Relaxed surfaces of Fe11Si5 (Pm-3m)

Miller indices refer to the conventional cell with roughly a = 5.6 Å. A slab's termination, or an adsorbate's site, needn't be the most stable one. Unless it was free, the lattice is the bulk crystal's, which may come from another functional.

A (110) slab (33 Fe and 15 Si atoms, net moment 52.4 μB), relaxed in RPBE with the first 24 atoms held:
48
Lattice="5.6087 0 0 0 7.9319 0 0 0 24.0783" pbc="T T F"
Si 0 1.934 5.739
Si 0 5.998 5.739
Fe 1.397 0 5.825
Fe 4.211 0 5.825
Fe 2.804 2.019 5.765
Fe 2.804 5.913 5.765
Fe 1.278 3.966 5.93
Fe 4.331 3.966 5.93
Fe 0 0 7.814
Fe 1.397 2.008 7.791
Fe 4.212 2.008 7.791
Si 2.804 3.966 7.825
Fe 1.397 5.924 7.791
Fe 4.212 5.924 7.791
Si 2.804 0 7.853
Si 0 3.966 7.915
Fe 1.386 0 9.833
Fe 4.223 0 9.833
Si 0 1.983 9.809
Fe 2.804 1.983 9.809
Fe 1.386 3.966 9.786
Fe 4.223 3.966 9.786
Si 0 5.949 9.809
Fe 2.804 5.949 9.809
Si 0 0 11.788
Si 2.804 0 11.798
Fe 1.388 1.953 11.796
Fe 4.221 1.953 11.796
Fe 0 3.966 11.794
Si 2.804 3.966 11.792
Fe 1.388 5.979 11.796
Fe 4.221 5.979 11.796
Fe 1.374 0 13.774
Fe 4.235 0 13.774
Si 0 1.99 13.782
Fe 2.804 1.983 13.809
Fe 1.374 3.966 13.785
Fe 4.234 3.966 13.785
Si 0 5.942 13.782
Fe 2.804 5.948 13.809
Si 2.804 3.966 15.717
Fe 0 0 15.786
Si 2.804 0 15.758
Fe 1.407 2.023 15.804
Fe 4.202 2.023 15.804
Fe 1.407 5.909 15.804
Fe 4.202 5.909 15.804
Si 0 3.966 15.855

A (110) slab with CO2H added as an adsorbate (1 C, 66 Fe, 1 H, 2 O and 30 Si atoms, net moment 102.6 μB), relaxed in RPBE with the first 48 atoms held:
100
Lattice="5.6087 7.9319 0 -5.6087 7.9319 0 0 0 24.0783" pbc="T T F"
Si 0 3.966 5.726
Si 0 11.898 5.726
Fe 0 0 5.796
Fe -1.408 2.023 5.776
Fe 1.408 2.023 5.776
Fe -1.408 5.909 5.776
Fe 1.408 5.909 5.776
Si -2.804 7.932 5.821
Fe 0 7.932 5.796
Si 2.804 7.932 5.821
Fe -1.408 9.955 5.776
Fe 1.408 9.955 5.776
Fe -1.408 13.841 5.776
Fe 1.408 13.841 5.776
Si -2.804 3.966 5.865
Si 2.804 3.966 5.865
Si 0 1.99 7.798
Fe -1.374 3.966 7.794
Fe 1.374 3.966 7.794
Fe -2.804 5.948 7.773
Si 0 5.942 7.798
Fe 2.804 5.948 7.773
Fe -4.234 7.932 7.808
Fe -1.375 7.932 7.808
Fe 1.375 7.932 7.808
Fe 4.234 7.932 7.808
Fe -2.804 9.916 7.773
Si 0 9.922 7.798
Fe 2.804 9.916 7.773
Fe -1.374 11.898 7.794
Fe 1.374 11.898 7.794
Si 0 13.873 7.798
Si 0 0 9.786
Fe -1.386 1.959 9.786
Fe 1.386 1.959 9.786
Si -2.804 3.966 9.786
Fe 0 3.966 9.786
Si 2.804 3.966 9.786
Fe -4.223 5.972 9.786
Fe -1.386 5.972 9.786
Fe 1.386 5.972 9.786
Fe 4.223 5.972 9.786
Si -2.804 7.932 9.786
Si 0 7.932 9.786
Si 2.804 7.932 9.786
Fe -1.386 9.891 9.786
Fe 1.386 9.891 9.786
Fe 0 11.898 9.786
Fe -1.388 7.93 11.75
Fe 1.39 7.936 11.734
Si 0.002 1.975 11.775
Fe -1.388 3.966 11.788
Fe 1.393 3.965 11.773
Fe -2.808 5.952 11.8
Si -0.006 5.955 11.769
Fe 2.802 5.959 11.765
Fe -4.219 7.929 11.759
Fe 4.235 7.935 11.753
Fe -2.809 9.904 11.776
Si -0.003 9.91 11.764
Fe 2.809 9.916 11.791
Fe -1.396 11.899 11.767
Fe 1.39 11.898 11.787
Si 0.006 13.888 11.772
Si -0.036 11.9 13.647
Si 0.027 3.971 13.652
Si 2.796 3.965 13.724
Fe 0.009 7.936 13.747
Si 2.807 7.951 13.711
Fe -1.389 2.026 13.803
Fe 1.406 1.992 13.789
Si -2.808 3.976 13.773
Fe -1.392 5.92 13.8
Fe 1.402 5.94 13.766
Fe 4.194 5.939 13.753
Fe -5.589 7.933 13.803
Si -2.797 7.919 13.781
Fe -1.403 9.931 13.759
Fe 1.386 9.957 13.788
Fe 1.392 13.846 13.822
Fe -1.235 3.973 15.638
Fe 1.322 3.987 15.637
Fe -1.358 11.896 15.622
Fe 1.2 11.909 15.642
Fe 1.413 7.983 15.746
Si 0.044 1.956 15.835
Si 0.024 6.03 15.81
Fe 2.789 5.96 15.791
Fe -1.379 7.935 15.764
Fe 4.175 7.993 15.751
Fe -2.81 9.942 15.804
Si -0.061 9.873 15.803
Fe 2.783 10.006 15.831
Si -0.132 13.927 15.797
Fe -2.801 5.861 15.873
Fe -4.269 7.895 15.878
C -2.197 7.788 17.47
O -3.331 7.132 17.574
H -0.873 8.621 18.51
O -1.726 8.174 18.676

A (110) slab with CO2H added as an adsorbate (1 C, 66 Fe, 1 H, 2 O and 30 Si atoms, net moment 102.3 μB), relaxed in RPBE with the first 48 atoms held:
100
Lattice="5.6087 7.9319 0 -5.6087 7.9319 0 0 0 24.0783" pbc="T T F"
Si 0 3.966 5.726
Si 0 11.898 5.726
Fe 0 0 5.796
Fe -1.408 2.023 5.776
Fe 1.408 2.023 5.776
Fe -1.408 5.909 5.776
Fe 1.408 5.909 5.776
Si -2.804 7.932 5.821
Fe 0 7.932 5.796
Si 2.804 7.932 5.821
Fe -1.408 9.955 5.776
Fe 1.408 9.955 5.776
Fe -1.408 13.841 5.776
Fe 1.408 13.841 5.776
Si -2.804 3.966 5.865
Si 2.804 3.966 5.865
Si 0 1.99 7.798
Fe -1.374 3.966 7.794
Fe 1.374 3.966 7.794
Fe -2.804 5.948 7.773
Si 0 5.942 7.798
Fe 2.804 5.948 7.773
Fe -4.234 7.932 7.808
Fe -1.375 7.932 7.808
Fe 1.375 7.932 7.808
Fe 4.234 7.932 7.808
Fe -2.804 9.916 7.773
Si 0 9.922 7.798
Fe 2.804 9.916 7.773
Fe -1.374 11.898 7.794
Fe 1.374 11.898 7.794
Si 0 13.873 7.798
Si 0 0 9.786
Fe -1.386 1.959 9.786
Fe 1.386 1.959 9.786
Si -2.804 3.966 9.786
Fe 0 3.966 9.786
Si 2.804 3.966 9.786
Fe -4.223 5.972 9.786
Fe -1.386 5.972 9.786
Fe 1.386 5.972 9.786
Fe 4.223 5.972 9.786
Si -2.804 7.932 9.786
Si 0 7.932 9.786
Si 2.804 7.932 9.786
Fe -1.386 9.891 9.786
Fe 1.386 9.891 9.786
Fe 0 11.898 9.786
Fe -4.221 7.934 11.738
Fe -1.387 7.934 11.738
Fe 1.388 7.928 11.736
Fe 4.221 7.928 11.736
Si 0.006 1.975 11.774
Fe -1.388 3.964 11.772
Fe 1.391 3.964 11.803
Fe 2.804 5.945 11.799
Fe -2.804 5.952 11.762
Si 0.002 5.954 11.765
Fe -2.804 9.918 11.8
Si -0.006 9.907 11.774
Fe 2.804 9.909 11.763
Fe -1.391 11.896 11.803
Fe 1.388 11.896 11.772
Si -0.002 13.886 11.765
Si -2.804 3.967 13.714
Si -0.018 3.962 13.682
Fe -4.2 5.941 13.746
Fe -1.408 5.941 13.746
Si 2.804 7.901 13.725
Si -2.804 7.955 13.724
Si 0.018 11.894 13.682
Fe 1.393 2.024 13.814
Fe 1.384 5.905 13.797
Fe 0.002 7.932 13.763
Fe 5.607 7.932 13.763
Fe 1.413 9.92 13.755
Fe 4.196 9.92 13.755
Fe -1.393 9.956 13.814
Si -2.804 11.896 13.814
Fe -1.384 13.837 13.797
Fe -1.364 3.962 15.623
Fe 1.364 11.894 15.623
Fe -4.208 7.988 15.747
Fe -1.4 7.988 15.747
Si -0.1 1.923 15.805
Fe 1.151 3.994 15.769
Fe 2.804 5.86 15.822
Fe -2.804 5.96 15.766
Si -0.108 6.009 15.801
Fe 1.402 7.859 15.754
Fe 4.207 7.859 15.754
Si 0.1 9.855 15.805
Fe 2.804 9.893 15.778
Fe -1.151 11.926 15.769
Si 0.108 13.941 15.801
Fe -2.804 9.99 15.873
C 2.804 4.672 17.382
O -2.804 11.306 17.473
H 2.804 6.236 18.455
O 2.804 5.268 18.605

A (110) slab with CO2H added as an adsorbate (1 C, 66 Fe, 1 H, 2 O and 30 Si atoms, net moment 102 μB), relaxed in RPBE with the first 48 atoms held:
100
Lattice="5.6087 7.9319 0 -5.6087 7.9319 0 0 0 24.0783" pbc="T T F"
Si 0 3.966 5.726
Si 0 11.898 5.726
Fe 0 0 5.796
Fe -1.408 2.023 5.776
Fe 1.408 2.023 5.776
Fe -1.408 5.909 5.776
Fe 1.408 5.909 5.776
Si -2.804 7.932 5.821
Fe 0 7.932 5.796
Si 2.804 7.932 5.821
Fe -1.408 9.955 5.776
Fe 1.408 9.955 5.776
Fe -1.408 13.841 5.776
Fe 1.408 13.841 5.776
Si -2.804 3.966 5.865
Si 2.804 3.966 5.865
Si 0 1.99 7.798
Fe -1.374 3.966 7.794
Fe 1.374 3.966 7.794
Fe -2.804 5.948 7.773
Si 0 5.942 7.798
Fe 2.804 5.948 7.773
Fe -4.234 7.932 7.808
Fe -1.375 7.932 7.808
Fe 1.375 7.932 7.808
Fe 4.234 7.932 7.808
Fe -2.804 9.916 7.773
Si 0 9.922 7.798
Fe 2.804 9.916 7.773
Fe -1.374 11.898 7.794
Fe 1.374 11.898 7.794
Si 0 13.873 7.798
Si 0 0 9.786
Fe -1.386 1.959 9.786
Fe 1.386 1.959 9.786
Si -2.804 3.966 9.786
Fe 0 3.966 9.786
Si 2.804 3.966 9.786
Fe -4.223 5.972 9.786
Fe -1.386 5.972 9.786
Fe 1.386 5.972 9.786
Fe 4.223 5.972 9.786
Si -2.804 7.932 9.786
Si 0 7.932 9.786
Si 2.804 7.932 9.786
Fe -1.386 9.891 9.786
Fe 1.386 9.891 9.786
Fe 0 11.898 9.786
Fe -4.218 7.931 11.738
Fe -1.387 7.928 11.739
Fe 1.387 7.93 11.735
Fe 4.218 7.929 11.732
Si -0.004 1.973 11.763
Fe -1.399 3.965 11.785
Fe 1.39 3.962 11.773
Fe -2.808 5.948 11.792
Fe 2.803 5.946 11.768
Si -0.007 5.952 11.771
Fe -2.8 9.91 11.778
Si 0.005 9.907 11.774
Fe 2.8 9.914 11.784
Fe -1.38 11.895 11.785
Fe 1.394 11.897 11.805
Si 0.008 13.885 11.773
Si 0.002 3.961 13.651
Si -2.804 7.916 13.735
Si 2.797 7.934 13.716
Si -2.798 11.887 13.734
Si 0.018 11.899 13.702
Fe -1.391 2.007 13.766
Fe 1.398 1.995 13.765
Si -2.797 3.968 13.809
Fe -1.396 5.914 13.794
Fe 1.403 5.919 13.763
Fe 0.007 7.928 13.762
Fe -1.396 9.926 13.774
Fe 1.401 9.948 13.799
Fe 1.404 13.85 13.809
Fe -1.406 13.854 13.754
Fe -0.001 15.856 13.753
Fe 1.293 3.943 15.627
Fe -1.308 11.871 15.642
Fe -1.284 3.953 15.736
Fe -1.393 7.917 15.747
Fe 4.181 7.934 15.731
Si -0.02 1.928 15.787
Fe 2.789 5.892 15.779
Si 0.002 5.973 15.789
Fe -4.244 7.919 15.755
Fe 1.396 7.918 15.762
Fe -2.823 9.928 15.793
Si -0.01 9.851 15.812
Fe 2.809 9.922 15.798
Fe 1.249 11.896 15.804
Si -0.083 13.93 15.776
Fe -2.808 5.937 15.873
C -2.136 4.082 17.436
O 2.262 12.488 17.548
H -0.659 3.529 18.454
O -1.566 3.842 18.639

A (110) slab with CO2H added as an adsorbate (1 C, 66 Fe, 1 H, 2 O and 30 Si atoms, net moment 104 μB), relaxed in RPBE with the first 48 atoms held:
100
Lattice="5.6087 7.9319 0 -5.6087 7.9319 0 0 0 24.0783" pbc="T T F"
Si 0 3.966 5.726
Si 0 11.898 5.726
Fe 0 0 5.796
Fe -1.408 2.023 5.776
Fe 1.408 2.023 5.776
Fe -1.408 5.909 5.776
Fe 1.408 5.909 5.776
Si -2.804 7.932 5.821
Fe 0 7.932 5.796
Si 2.804 7.932 5.821
Fe -1.408 9.955 5.776
Fe 1.408 9.955 5.776
Fe -1.408 13.841 5.776
Fe 1.408 13.841 5.776
Si -2.804 3.966 5.865
Si 2.804 3.966 5.865
Si 0 1.99 7.798
Fe -1.374 3.966 7.794
Fe 1.374 3.966 7.794
Fe -2.804 5.948 7.773
Si 0 5.942 7.798
Fe 2.804 5.948 7.773
Fe -4.234 7.932 7.808
Fe -1.375 7.932 7.808
Fe 1.375 7.932 7.808
Fe 4.234 7.932 7.808
Fe -2.804 9.916 7.773
Si 0 9.922 7.798
Fe 2.804 9.916 7.773
Fe -1.374 11.898 7.794
Fe 1.374 11.898 7.794
Si 0 13.873 7.798
Si 0 0 9.786
Fe -1.386 1.959 9.786
Fe 1.386 1.959 9.786
Si -2.804 3.966 9.786
Fe 0 3.966 9.786
Si 2.804 3.966 9.786
Fe -4.223 5.972 9.786
Fe -1.386 5.972 9.786
Fe 1.386 5.972 9.786
Fe 4.223 5.972 9.786
Si -2.804 7.932 9.786
Si 0 7.932 9.786
Si 2.804 7.932 9.786
Fe -1.386 9.891 9.786
Fe 1.386 9.891 9.786
Fe 0 11.898 9.786
Fe -4.219 7.924 11.741
Fe -1.385 7.927 11.739
Fe 1.385 7.936 11.737
Fe 4.223 7.933 11.737
Fe -1.402 11.899 11.749
Si -0.006 1.973 11.773
Fe -1.385 3.965 11.81
Fe 1.384 3.966 11.77
Fe -2.8 5.943 11.821
Si -0.01 5.954 11.781
Fe 2.799 5.958 11.759
Fe -2.802 9.904 11.758
Si 0.007 9.907 11.77
Fe 2.807 9.919 11.811
Fe 1.395 11.9 11.799
Si 0.009 13.887 11.774
Si -0.075 11.886 13.616
Si 0.031 3.959 13.687
Si 2.795 3.966 13.695
Si -2.796 7.896 13.724
Si 2.798 7.96 13.717
Fe -4.187 9.911 13.74
Fe -1.386 2.021 13.832
Si -2.768 3.963 13.825
Fe 1.411 5.946 13.754
Fe 4.19 5.944 13.752
Fe 0.004 7.935 13.763
Fe -1.414 9.916 13.76
Fe 1.389 9.972 13.827
Fe 0.002 15.856 13.761
Fe -1.39 5.898 13.859
Fe 1.393 13.814 13.862
Fe 1.39 3.96 15.614
Fe -1.382 11.899 15.605
Fe 1.11 11.957 15.596
Fe -4.194 7.848 15.737
Fe 4.192 8.025 15.736
Si 0.16 1.904 15.783
Fe -1.125 3.951 15.782
Si 0.13 6.005 15.824
Fe 2.799 5.98 15.779
Fe -1.379 7.87 15.751
Fe 1.407 8.011 15.751
Fe -2.793 9.886 15.775
Si -0.088 9.873 15.84
Si -0.163 13.97 15.838
Fe 2.779 10.042 15.921
Fe -2.773 5.872 16.016
O -2.037 3.296 17.658
O -2.927 5.355 17.999
C -2.584 4.206 18.386
H -2.749 3.946 19.449

A (110) slab with CO2H added as an adsorbate (1 C, 66 Fe, 1 H, 2 O and 30 Si atoms, net moment 103.3 μB), relaxed in RPBE with the first 48 atoms held:
100
Lattice="5.6087 7.9319 0 -5.6087 7.9319 0 0 0 24.0783" pbc="T T F"
Si 0 3.966 5.726
Si 0 11.898 5.726
Fe 0 0 5.796
Fe -1.408 2.023 5.776
Fe 1.408 2.023 5.776
Fe -1.408 5.909 5.776
Fe 1.408 5.909 5.776
Si -2.804 7.932 5.821
Fe 0 7.932 5.796
Si 2.804 7.932 5.821
Fe -1.408 9.955 5.776
Fe 1.408 9.955 5.776
Fe -1.408 13.841 5.776
Fe 1.408 13.841 5.776
Si -2.804 3.966 5.865
Si 2.804 3.966 5.865
Si 0 1.99 7.798
Fe -1.374 3.966 7.794
Fe 1.374 3.966 7.794
Fe -2.804 5.948 7.773
Si 0 5.942 7.798
Fe 2.804 5.948 7.773
Fe -4.234 7.932 7.808
Fe -1.375 7.932 7.808
Fe 1.375 7.932 7.808
Fe 4.234 7.932 7.808
Fe -2.804 9.916 7.773
Si 0 9.922 7.798
Fe 2.804 9.916 7.773
Fe -1.374 11.898 7.794
Fe 1.374 11.898 7.794
Si 0 13.873 7.798
Si 0 0 9.786
Fe -1.386 1.959 9.786
Fe 1.386 1.959 9.786
Si -2.804 3.966 9.786
Fe 0 3.966 9.786
Si 2.804 3.966 9.786
Fe -4.223 5.972 9.786
Fe -1.386 5.972 9.786
Fe 1.386 5.972 9.786
Fe 4.223 5.972 9.786
Si -2.804 7.932 9.786
Si 0 7.932 9.786
Si 2.804 7.932 9.786
Fe -1.386 9.891 9.786
Fe 1.386 9.891 9.786
Fe 0 11.898 9.786
Fe 1.378 7.932 11.735
Fe 4.23 7.925 11.732
Si 0.005 1.968 11.772
Fe -1.387 3.968 11.779
Fe 1.384 3.956 11.778
Fe 2.797 5.944 11.758
Fe -2.805 5.955 11.801
Si -0.008 5.957 11.772
Fe -4.215 7.927 11.767
Fe -1.393 7.932 11.77
Fe -2.803 9.902 11.804
Si -0.01 9.905 11.771
Fe 2.813 9.912 11.76
Fe -1.39 11.889 11.778
Fe 1.392 11.897 11.776
Si 0.009 13.884 11.771
Si 2.777 3.941 13.735
Si -2.794 3.978 13.739
Si -0.001 3.961 13.66
Si 2.806 7.924 13.672
Fe 1.417 9.942 13.737
Si 0.011 11.898 13.653
Fe -1.42 13.834 13.736
Fe -1.401 2.01 13.759
Fe 1.395 1.972 13.816
Fe -1.397 5.942 13.813
Fe 1.399 5.911 13.754
Si -2.795 7.926 13.839
Fe 0.005 7.929 13.785
Fe 5.6 7.918 13.781
Fe -1.396 9.933 13.838
Fe 1.403 13.864 13.826
Fe 1.276 3.906 15.643
Fe -1.294 4.006 15.633
Fe -1.319 11.78 15.605
Fe 1.32 11.978 15.63
Fe 1.492 7.916 15.718
Fe 4.123 7.916 15.722
Si -0.082 1.941 15.826
Fe 2.794 5.843 15.771
Si 0.077 5.974 15.808
Si 0.195 9.907 15.782
Fe 2.818 9.987 15.773
Si -0.185 13.85 15.775
Fe -2.739 5.968 15.908
Fe -4.418 7.863 15.879
Fe -1.187 7.975 15.908
Fe -2.897 9.87 15.913
O -3.476 7.019 17.539
O -2.09 8.872 17.553
C -2.31 7.599 17.807
H -1.699 7.138 18.595

A (110) slab with CO2H added as an adsorbate (1 C, 66 Fe, 1 H, 2 O and 30 Si atoms, net moment 105.1 μB), relaxed in RPBE with the first 48 atoms held:
100
Lattice="5.6087 7.9319 0 -5.6087 7.9319 0 0 0 24.0783" pbc="T T F"
Si 0 3.966 5.726
Si 0 11.898 5.726
Fe 0 0 5.796
Fe -1.408 2.023 5.776
Fe 1.408 2.023 5.776
Fe -1.408 5.909 5.776
Fe 1.408 5.909 5.776
Si -2.804 7.932 5.821
Fe 0 7.932 5.796
Si 2.804 7.932 5.821
Fe -1.408 9.955 5.776
Fe 1.408 9.955 5.776
Fe -1.408 13.841 5.776
Fe 1.408 13.841 5.776
Si -2.804 3.966 5.865
Si 2.804 3.966 5.865
Si 0 1.99 7.798
Fe -1.374 3.966 7.794
Fe 1.374 3.966 7.794
Fe -2.804 5.948 7.773
Si 0 5.942 7.798
Fe 2.804 5.948 7.773
Fe -4.234 7.932 7.808
Fe -1.375 7.932 7.808
Fe 1.375 7.932 7.808
Fe 4.234 7.932 7.808
Fe -2.804 9.916 7.773
Si 0 9.922 7.798
Fe 2.804 9.916 7.773
Fe -1.374 11.898 7.794
Fe 1.374 11.898 7.794
Si 0 13.873 7.798
Si 0 0 9.786
Fe -1.386 1.959 9.786
Fe 1.386 1.959 9.786
Si -2.804 3.966 9.786
Fe 0 3.966 9.786
Si 2.804 3.966 9.786
Fe -4.223 5.972 9.786
Fe -1.386 5.972 9.786
Fe 1.386 5.972 9.786
Fe 4.223 5.972 9.786
Si -2.804 7.932 9.786
Si 0 7.932 9.786
Si 2.804 7.932 9.786
Fe -1.386 9.891 9.786
Fe 1.386 9.891 9.786
Fe 0 11.898 9.786
Fe 1.402 3.966 11.748
Fe -4.225 7.925 11.743
Fe -1.384 7.925 11.743
Fe 1.384 7.939 11.743
Fe 4.225 7.939 11.743
Fe -1.402 11.898 11.748
Si -0.008 1.974 11.775
Fe -1.384 3.966 11.801
Fe -2.804 5.942 11.829
Si -0.008 5.958 11.775
Fe 2.804 5.965 11.756
Fe -2.804 9.899 11.756
Si 0.008 9.906 11.775
Fe 2.804 9.922 11.829
Fe 1.384 11.898 11.801
Si 0.008 13.889 11.775
Si 0.088 3.966 13.619
Si -0.088 11.898 13.619
Si 2.804 3.966 13.689
Si -2.804 7.893 13.716
Si 2.804 7.97 13.716
Fe 0 0 13.773
Si -2.804 3.966 13.801
Fe 1.419 5.953 13.752
Fe 4.189 5.953 13.752
Fe 0 7.932 13.773
Fe -4.189 9.911 13.752
Fe -1.419 9.911 13.752
Fe -1.385 2.05 13.88
Fe -1.385 5.881 13.88
Fe 1.385 9.982 13.88
Fe 1.385 13.813 13.88
Fe -1.09 3.966 15.618
Fe 1.398 3.966 15.605
Fe -1.398 11.898 15.605
Fe 1.09 11.898 15.618
Fe -4.186 7.818 15.749
Fe -1.423 7.818 15.749
Fe 1.423 8.046 15.749
Fe 4.186 8.046 15.749
Si 0.171 1.907 15.845
Si 0.171 6.024 15.845
Fe 2.804 5.993 15.777
Si -0.171 9.839 15.845
Fe -2.804 9.871 15.777
Si -0.171 13.956 15.845
Fe -2.804 5.775 16.082
Fe 2.804 10.088 16.082
O -2.804 5.108 17.984
O 2.804 10.756 17.984
C -2.804 3.966 18.543
H -2.804 3.966 19.649
